Relaxed crystal structures

SrY2F8 (C2/m), relaxed in r2SCAN+rVV10:
{"group": "C2/m", "cell": {"a": 6.86, "b": 10.198, "c": 4.181, "beta": 102.05}, "sites": [["Sr", "2a", 0, 0, 0], ["Y", "4h", 0, 0.322, 0.5], ["F", "4g", 0, 0.2467, 0], ["F", "4i", 0.379, 0, 0.2034], ["F", "8j", 0.1889, 0.1347, 0.5733]]}

YF3 (Cmcm), relaxed in r2SCAN+rVV10:
{"group": "Cmcm", "cell": {"a": 3.578, "b": 7.702, "c": 6.858}, "sites": [["Y", "4c", 0, 0.2504, 0.25], ["F", "4c", 0, 0.5504, 0.25], ["F", "8f", 0, 0.1555, 0.5662]]}

Y2(BF4)F5 (P21/m), relaxed in r2SCAN+rVV10:
{"group": "P2_1/m", "cell": {"a": 7.003, "b": 6.825, "c": 6.441, "beta": 103.14}, "sites": [["Y", "2e", 0.8728, 0.25, -0.0521], ["Y", "2e", 0.3745, 0.25, 0.0467], ["B", "2e", 0.6973, 0.25, 0.4613], ["F", "2e", 0.1304, 0.25, 0.2093], ["F", "4f", 0.1191, 0.0588, 0.8784], ["F", "4f", 0.5767, 0.0719, 0.8646], ["F", "2e", 0.4929, 0.25, 0.4287], ["F", "2e", 0.7217, 0.25, 0.2427], ["F", "4f", 0.7827, 0.0874, 0.5696]]}

SrAl2F8 (Cmmm), relaxed in r2SCAN+rVV10:
{"group": "Cmmm", "cell": {"a": 12.06, "b": 6.995, "c": 3.602}, "sites": [["Sr", "2d", 0, 0, 0.5], ["Al", "4e", 0.25, 0.25, 0], ["F", "4f", 0.25, 0.25, 0.5], ["F", "8p", 0.1076, 0.1835, 0], ["F", "4g", 0.2895, 0, 0]]}

YSiF7 (Pmmn), relaxed in r2SCAN+rVV10:
{"group": "Pmmn", "origin": 2, "cell": {"a": 3.682, "b": 5.957, "c": 9.05}, "sites": [["Y", "2a", 0.25, 0.25, 0.0933], ["Si", "2b", 0.25, 0.75, 0.3269], ["F", "2a", 0.25, 0.25, 0.6775], ["F", "2b", 0.25, 0.75, 0.1406], ["F", "2b", 0.25, 0.75, 0.502], ["F", "4e", 0.25, 0.0312, 0.3112], ["F", "4e", 0.25, 0.5362, 0.9065]]}

YGeF7 (Pmmn), relaxed in r2SCAN+rVV10:
{"group": "Pmmn", "origin": 2, "cell": {"a": 3.779, "b": 6.024, "c": 9.255}, "sites": [["Y", "2a", 0.25, 0.25, 0.0837], ["Ge", "2b", 0.25, 0.75, 0.325], ["F", "2a", 0.25, 0.25, 0.6794], ["F", "2b", 0.25, 0.75, 0.1299], ["F", "2b", 0.25, 0.75, 0.5088], ["F", "4e", 0.25, 0.0449, 0.3023], ["F", "4e", 0.25, 0.5371, 0.9076]]}

YTiF7 (Pmmn), relaxed in r2SCAN+rVV10:
{"group": "Pmmn", "origin": 2, "cell": {"a": 3.837, "b": 6.086, "c": 9.332}, "sites": [["Y", "2a", 0.25, 0.25, 0.071], ["Ti", "2b", 0.25, 0.75, 0.3294], ["F", "2a", 0.25, 0.25, 0.6721], ["F", "2b", 0.25, 0.75, 0.1213], ["F", "2b", 0.25, 0.75, 0.5176], ["F", "4e", 0.25, 0.0482, 0.2941], ["F", "4e", 0.25, 0.5362, 0.9054]]}

Y4TiF16 (P-1), relaxed in r2SCAN+rVV10:
{"group": "P-1", "cell": {"a": 7.723, "b": 6.78, "c": 21.492, "alpha": 83.65, "beta": 90.81, "gamma": 90.32}, "sites": [["Y", "2i", 0.9534, 0.2168, 0.0942], ["Y", "2i", 0.4143, 0.2076, 0.1156], ["Y", "2i", 0.7345, 0.7256, 0.0735], ["Y", "2i", 0.2732, 0.7312, 0.053], ["Y", "2i", 0.6451, 0.1537, 0.2592], ["Y", "2i", 0.1108, 0.15, 0.2808], ["Y", "2i", 0.4368, 0.6619, 0.2469], ["Y", "2i", 0.9687, 0.6641, 0.2207], ["Ti", "2i", 0.8818, 0.3814, 0.402], ["Ti", "2i", 0.385, 0.327, 0.4051], ["F", "2i", 0.4576, 0.2454, 0.0102], ["F", "2i", 0.0117, 0.256, 0.9819], ["F", "2i", 0.1918, 0.0363, 0.0747], ["F", "2i", 0.1933, 0.4102, 0.0772], ["F", "2i", 0.766, 0.0505, 0.0362], ["F", "2i", 0.7657, 0.4248, 0.0356], ["F", "2i", 0.4957, 0.5308, 0.0919], ["F", "2i", 0.4948, 0.904, 0.0923], ["F", "2i", 0.9251, 0.5209, 0.1299], ["F", "2i", 0.9232, 0.8931, 0.1335], ["F", "2i", 0.1475, 0.1742, 0.1783], ["F", "2i", 0.6994, 0.19, 0.1491], ["F", "2i", 0.2298, 0.7011, 0.1612], ["F", "2i", 0.6822, 0.6875, 0.1868], ["F", "2i", 0.8869, -0.0424, 0.2512], ["F", "2i", 0.8937, 0.3336, 0.234], ["F", "2i", 0.4467, -0.0097, 0.204], ["F", "2i", 0.4513, 0.3623, 0.202], ["F", "2i", 0.1873, 0.4642, 0.2592], ["F", "2i", 0.1894, 0.8396, 0.2728], ["F", "2i", 0.6265, 0.4454, 0.2919], ["F", "2i", 0.589, 0.8557, 0.3035], ["F", "2i", 0.8574, 0.1689, 0.3432], ["F", "2i", 0.9271, 0.5545, 0.3269], ["F", "2i", 0.3857, 0.1828, 0.321], ["F", "2i", 0.3715, 0.5614, 0.3517], ["F", "2i", 0.6374, 0.3904, 0.4112], ["F", "2i", 0.1387, 0.2853, 0.3834], ["F", "2i", 0.9037, 0.1906, 0.4634], ["F", "2i", 0.9496, 0.5766, 0.4426], ["F", "2i", 0.4329, 0.0829, 0.4366], ["F", "2i", 0.3283, 0.4272, 0.4728]]}

Sr3B14F6 (Cmcm), relaxed in r2SCAN+rVV10:
{"group": "Cmcm", "cell": {"a": 27.505, "b": 4.267, "c": 8.527}, "sites": [["Sr", "4a", 0, 0, 0], ["Sr", "8e", 0.1521, 0, 0], ["B", "8g", 0.0309, 0.4914, 0.25], ["B", "8g", 0.0754, 0.1953, 0.25], ["B", "8g", 0.0762, 0.7862, 0.25], ["B", "8g", 0.1209, 0.48, 0.25], ["B", "8g", 0.1844, 0.491, 0.25], ["B", "16h", 0.0762, 0.4963, 0.1023], ["F", "8g", 0.1971, 0.8209, 0.25], ["F", "16h", 0.2081, 0.3587, 0.1189]]}

Y6TiF22 (P-1), relaxed in r2SCAN+rVV10:
{"group": "P-1", "cell": {"a": 7.724, "b": 6.8, "c": 28.301, "alpha": 96.8, "beta": 91.57, "gamma": 90.24}, "sites": [["Y", "2i", 0.9586, 0.2856, 0.0723], ["Y", "2i", 0.4195, 0.2939, 0.0885], ["Y", "2i", 0.7384, 0.7772, 0.0558], ["Y", "2i", 0.2767, 0.7696, 0.0392], ["Y", "2i", 0.6541, 0.3481, 0.1996], ["Y", "2i", 0.1157, 0.3549, 0.2157], ["Y", "2i", 0.4336, 0.8416, 0.1835], ["Y", "2i", 0.9712, 0.8331, 0.168], ["Y", "2i", 0.3519, 0.4046, 0.3246], ["Y", "2i", 0.819, 0.4161, 0.3408], ["Y", "2i", 0.1431, 0.9039, 0.3159], ["Y", "2i", 0.6736, 0.8872, 0.2956], ["Ti", "2i", 0.5953, 0.7282, 0.4335], ["Ti", "2i", 0.0973, 0.6754, 0.4355], ["F", "2i", 0.4585, 0.2544, 0.008], ["F", "2i", 0.0105, 0.2436, 0.9861], ["F", "2i", 0.1969, 0.0916, 0.0573], ["F", "2i", 0.1967, 0.4657, 0.0575], ["F", "2i", 0.7683, 0.0764, 0.0278], ["F", "2i", 0.7683, 0.4506, 0.0279], ["F", "2i", 0.4995, 0.5977, 0.0703], ["F", "2i", 0.4998, 0.9723, 0.0701], ["F", "2i", 0.9281, 0.6121, 0.1009], ["F", "2i", 0.9291, 0.9858, 0.1003], ["F", "2i", 0.1554, 0.3165, 0.1355], ["F", "2i", 0.7068, 0.3072, 0.1142], ["F", "2i", 0.2388, 0.8098, 0.1196], ["F", "2i", 0.6851, 0.8208, 0.1417], ["F", "2i", 0.8917, 0.1544, 0.1845], ["F", "2i", 0.893, 0.5292, 0.1865], ["F", "2i", 0.4647, 0.139, 0.1554], ["F", "2i", 0.4631, 0.5131, 0.1556], ["F", "2i", 0.1953, 0.6609, 0.1974], ["F", "2i", 0.1949, 0.0343, 0.1976], ["F", "2i", 0.627, 0.6785, 0.2267], ["F", "2i", 0.6253, 0.0523, 0.2292], ["F", "2i", 0.8516, 0.3669, 0.2631], ["F", "2i", 0.4021, 0.3608, 0.2412], ["F", "2i", 0.9325, 0.8816, 0.2504], ["F", "2i", 0.3858, 0.8862, 0.2697], ["F", "2i", 0.5938, 0.2027, 0.3182], ["F", "2i", 0.5999, 0.5676, 0.3059], ["F", "2i", 0.1509, 0.2013, 0.2827], ["F", "2i", 0.1563, 0.5727, 0.2811], ["F", "2i", 0.8933, 0.7161, 0.3248], ["F", "2i", 0.8965, 0.0998, 0.3354], ["F", "2i", 0.3362, 0.7205, 0.3497], ["F", "2i", 0.2981, 0.1384, 0.3583], ["F", "2i", 0.5663, 0.4767, 0.3878], ["F", "2i", 0.6361, 0.8565, 0.3783], ["F", "2i", 0.0959, 0.4776, 0.3699], ["F", "2i", 0.0839, 0.8748, 0.3959], ["F", "2i", 0.3496, 0.7267, 0.4412], ["F", "2i", 0.8486, 0.6277, 0.4172], ["F", "2i", 0.6302, 0.573, 0.4778], ["F", "2i", 0.6472, 0.9491, 0.4691], ["F", "2i", 0.1193, 0.4431, 0.4563], ["F", "2i", 0.0454, 0.8147, 0.4881]]}

Y4TiF16 (P21), relaxed in r2SCAN+rVV10:
{"group": "P2_1", "cell": {"a": 7.824, "b": 6.772, "c": 21.475, "beta": 103.37}, "sites": [["Y", "2a", 0.013, 0.25, 0.0949], ["Y", "2a", 0.4867, 0.2497, 0.1187], ["Y", "2a", 0.7776, 0.7513, 0.0747], ["Y", "2a", 0.3075, 0.7512, 0.0537], ["Y", "2a", 0.8062, 0.2366, 0.2646], ["Y", "2a", 0.2798, 0.2464, 0.2858], ["Y", "2a", 0.5857, 0.7459, 0.2542], ["Y", "2a", 0.1067, 0.7426, 0.2218], ["Ti", "2a", 0.0237, 0.5704, 0.3886], ["Ti", "2a", 0.6034, 0.4201, 0.4138], ["F", "2a", 0.4638, 0.2502, 0.0109], ["F", "2a", 0, 0.2529, 0.9821], ["F", "2a", 0.2402, 0.0641, 0.0759], ["F", "2a", 0.2431, 0.4387, 0.0788], ["F", "2a", 0.789, 0.0619, 0.0361], ["F", "2a", 0.7857, 0.4361, 0.0373], ["F", "2a", 0.5519, 0.5642, 0.0941], ["F", "2a", 0.5516, 0.938, 0.0932], ["F", "2a", 0.0052, 0.5666, 0.1307], ["F", "2a", 0.0054, 0.9396, 0.1344], ["F", "2a", 0.259, 0.2389, 0.1805], ["F", "2a", 0.7916, 0.2394, 0.1517], ["F", "2a", 0.3304, 0.7588, 0.1632], ["F", "2a", 0.7997, 0.7512, 0.1915], ["F", "2a", 0.042, 0.0459, 0.2544], ["F", "2a", 0.035, 0.4214, 0.2384], ["F", "2a", 0.5726, 0.059, 0.2075], ["F", "2a", 0.5905, 0.4393, 0.2085], ["F", "2a", 0.343, 0.5527, 0.2613], ["F", "2a", 0.3567, 0.9313, 0.2768], ["F", "2a", 0.8255, 0.5533, 0.3058], ["F", "2a", 0.7789, 0.9512, 0.3074], ["F", "2a", 0.0509, 0.2972, 0.3477], ["F", "2a", 0.1333, 0.6996, 0.3319], ["F", "2a", 0.5824, 0.2771, 0.3196], ["F", "2a", 0.588, 0.6473, 0.3598], ["F", "2a", 0.8525, 0.4122, 0.4191], ["F", "2a", 0.3625, 0.3888, 0.3807], ["F", "2a", 0.1885, 0.5187, 0.4556], ["F", "2a", 0.9422, 0.782, 0.4174], ["F", "2a", 0.6168, 0.1712, 0.4376], ["F", "2a", 0.6113, 0.5432, 0.4854]]}

Y4TiF16 (P21), relaxed in r2SCAN+rVV10:
{"group": "P2_1", "cell": {"a": 7.814, "b": 6.779, "c": 20.534, "beta": 91.21}, "sites": [["Y", "2a", 0.9579, 0.2486, 0.0968], ["Y", "2a", 0.4182, 0.2484, 0.1207], ["Y", "2a", 0.7347, 0.75, 0.0761], ["Y", "2a", 0.2765, 0.7499, 0.0546], ["Y", "2a", 0.6524, 0.2365, 0.2699], ["Y", "2a", 0.1157, 0.2448, 0.2907], ["Y", "2a", 0.4388, 0.745, 0.2579], ["Y", "2a", 0.978, 0.7412, 0.226], ["Ti", "2a", 0.8006, 0.5695, 0.3959], ["Ti", "2a", 0.3607, 0.4298, 0.4219], ["F", "2a", 0.4578, 0.2488, 0.011], ["F", "2a", 0.0103, 0.2515, 0.9816], ["F", "2a", 0.1963, 0.0629, 0.0771], ["F", "2a", 0.1975, 0.4374, 0.0801], ["F", "2a", 0.7682, 0.0606, 0.0368], ["F", "2a", 0.7643, 0.4348, 0.038], ["F", "2a", 0.4976, 0.563, 0.096], ["F", "2a", 0.4979, 0.9367, 0.0949], ["F", "2a", 0.9294, 0.5649, 0.1334], ["F", "2a", 0.9275, 0.9384, 0.1371], ["F", "2a", 0.1541, 0.2373, 0.1836], ["F", "2a", 0.704, 0.2384, 0.1546], ["F", "2a", 0.2358, 0.7579, 0.1659], ["F", "2a", 0.6888, 0.7498, 0.1947], ["F", "2a", 0.8947, 0.0449, 0.2598], ["F", "2a", 0.8971, 0.4189, 0.2434], ["F", "2a", 0.4515, 0.0593, 0.211], ["F", "2a", 0.4692, 0.4371, 0.2124], ["F", "2a", 0.1921, 0.5502, 0.2651], ["F", "2a", 0.1965, 0.9299, 0.2813], ["F", "2a", 0.6484, 0.5529, 0.3109], ["F", "2a", 0.5995, 0.9513, 0.312], ["F", "2a", 0.8458, 0.2974, 0.3555], ["F", "2a", 0.9443, 0.6946, 0.3375], ["F", "2a", 0.3974, 0.2755, 0.3278], ["F", "2a", 0.3772, 0.6501, 0.3643], ["F", "2a", 0.6064, 0.4224, 0.4282], ["F", "2a", 0.14, 0.3866, 0.3875], ["F", "2a", 0.9263, 0.5324, 0.4657], ["F", "2a", 0.7006, 0.7862, 0.4191], ["F", "2a", 0.3608, 0.1869, 0.4532], ["F", "2a", 0.3105, 0.5727, 0.4887]]}

Y4TiF16 (P-1), relaxed in r2SCAN+rVV10:
{"group": "P-1", "cell": {"a": 7.82, "b": 6.775, "c": 21.379, "alpha": 85.66, "beta": 91.98, "gamma": 90.29}, "sites": [["Y", "2i", 0.9615, 0.2279, 0.0932], ["Y", "2i", 0.4225, 0.2213, 0.1164], ["Y", "2i", 0.7373, 0.7337, 0.0733], ["Y", "2i", 0.2785, 0.7379, 0.0526], ["Y", "2i", 0.6626, 0.1756, 0.26], ["Y", "2i", 0.1255, 0.1793, 0.2802], ["Y", "2i", 0.4479, 0.6865, 0.2488], ["Y", "2i", 0.9865, 0.6906, 0.2175], ["Ti", "2i", 0.8135, 0.4833, 0.381], ["Ti", "2i", 0.3772, 0.3301, 0.4069], ["F", "2i", 0.4582, 0.2483, 0.0106], ["F", "2i", 0.0097, 0.2542, 0.9824], ["F", "2i", 0.199, 0.0455, 0.0746], ["F", "2i", 0.2006, 0.4195, 0.0769], ["F", "2i", 0.7684, 0.0541, 0.0362], ["F", "2i", 0.7666, 0.4285, 0.0358], ["F", "2i", 0.5012, 0.5417, 0.0926], ["F", "2i", 0.501, 0.9157, 0.0914], ["F", "2i", 0.9343, 0.5358, 0.1282], ["F", "2i", 0.9326, 0.9083, 0.132], ["F", "2i", 0.1612, 0.1967, 0.1769], ["F", "2i", 0.7093, 0.2049, 0.1489], ["F", "2i", 0.2418, 0.7198, 0.1599], ["F", "2i", 0.6959, 0.7058, 0.1876], ["F", "2i", 0.9038, -0.0138, 0.25], ["F", "2i", 0.9061, 0.3646, 0.2339], ["F", "2i", 0.4598, 0.0109, 0.2035], ["F", "2i", 0.4766, 0.3887, 0.2051], ["F", "2i", 0.2015, 0.4907, 0.2559], ["F", "2i", 0.2066, 0.8669, 0.2709], ["F", "2i", 0.6604, 0.4838, 0.2996], ["F", "2i", 0.6115, 0.8801, 0.301], ["F", "2i", 0.8599, 0.2181, 0.3416], ["F", "2i", 0.957, 0.6204, 0.325], ["F", "2i", 0.41, 0.1993, 0.3163], ["F", "2i", 0.3916, 0.5653, 0.3513], ["F", "2i", 0.6231, 0.3241, 0.4121], ["F", "2i", 0.1561, 0.2935, 0.3739], ["F", "2i", 0.9439, 0.4192, 0.4465], ["F", "2i", 0.7205, 0.6941, 0.4063], ["F", "2i", 0.3794, 0.083, 0.4389], ["F", "2i", 0.3337, 0.4588, 0.4717]]}

Y6TiF22 (P-1), relaxed in r2SCAN+rVV10:
{"group": "P-1", "cell": {"a": 7.719, "b": 6.799, "c": 28.752, "alpha": 85.32, "beta": 84.95, "gamma": 90.21}, "sites": [["Y", "2i", 0.9277, 0.2252, 0.0712], ["Y", "2i", 0.3819, 0.22, 0.0871], ["Y", "2i", 0.7146, 0.7307, 0.0549], ["Y", "2i", 0.26, 0.7369, 0.0385], ["Y", "2i", 0.5688, 0.1815, 0.1966], ["Y", "2i", 0.0237, 0.1748, 0.2123], ["Y", "2i", 0.3556, 0.6885, 0.1807], ["Y", "2i", 0.8997, 0.6928, 0.1653], ["Y", "2i", 0.2133, 0.1335, 0.3198], ["Y", "2i", 0.6731, 0.1321, 0.3359], ["Y", "2i", 0.0085, 0.6409, 0.3105], ["Y", "2i", 0.5477, 0.6406, 0.2909], ["Ti", "2i", 0.4097, 0.3744, 0.4266], ["Ti", "2i", 0.912, 0.3209, 0.4288], ["F", "2i", 0.4552, 0.2478, 0.0079], ["F", "2i", 0.0165, 0.2552, 0.9863], ["F", "2i", 0.1724, 0.0437, 0.0565], ["F", "2i", 0.1722, 0.4177, 0.0566], ["F", "2i", 0.7564, 0.0532, 0.0274], ["F", "2i", 0.7564, 0.4274, 0.0275], ["F", "2i", 0.4696, 0.539, 0.0692], ["F", "2i", 0.47, 0.9137, 0.069], ["F", "2i", 0.8851, 0.5278, 0.0993], ["F", "2i", 0.8864, 0.9021, 0.0988], ["F", "2i", 0.0976, 0.2034, 0.1334], ["F", "2i", 0.6582, 0.2118, 0.1124], ["F", "2i", 0.1877, 0.7098, 0.1177], ["F", "2i", 0.6247, 0.7027, 0.1395], ["F", "2i", 0.8129, 1.0002, 0.1817], ["F", "2i", 0.8135, 0.3735, 0.1836], ["F", "2i", 0.3985, 0.0094, 0.153], ["F", "2i", 0.3968, 0.3833, 0.1532], ["F", "2i", 0.1112, 0.4961, 0.1945], ["F", "2i", 0.1106, 0.8692, 0.1946], ["F", "2i", 0.5305, 0.4894, 0.2231], ["F", "2i", 0.5273, 0.8613, 0.2258], ["F", "2i", 0.7392, 0.1468, 0.2592], ["F", "2i", 0.2991, 0.1594, 0.2375], ["F", "2i", 0.8262, 0.6724, 0.2464], ["F", "2i", 0.2709, 0.6609, 0.2655], ["F", "2i", 0.4576, 0.9372, 0.3138], ["F", "2i", 0.4691, 0.3111, 0.3009], ["F", "2i", 0.0308, 0.9656, 0.2783], ["F", "2i", 0.0359, 0.337, 0.2768], ["F", "2i", 0.7555, 0.4441, 0.3197], ["F", "2i", 0.7539, 0.8209, 0.3299], ["F", "2i", 0.185, 0.4279, 0.3441], ["F", "2i", 0.1447, 0.8396, 0.3527], ["F", "2i", 0.4019, 0.1569, 0.3826], ["F", "2i", 0.4756, 0.5404, 0.3703], ["F", "2i", 0.9365, 0.1685, 0.3659], ["F", "2i", 0.9133, 0.5498, 0.3888], ["F", "2i", 0.1626, 0.3854, 0.4334], ["F", "2i", 0.6719, 0.2768, 0.4126], ["F", "2i", 0.4138, 0.1894, 0.4725], ["F", "2i", 0.4664, 0.5722, 0.457], ["F", "2i", 0.9525, 0.0807, 0.4524], ["F", "2i", 0.8356, 0.4267, 0.4794]]}
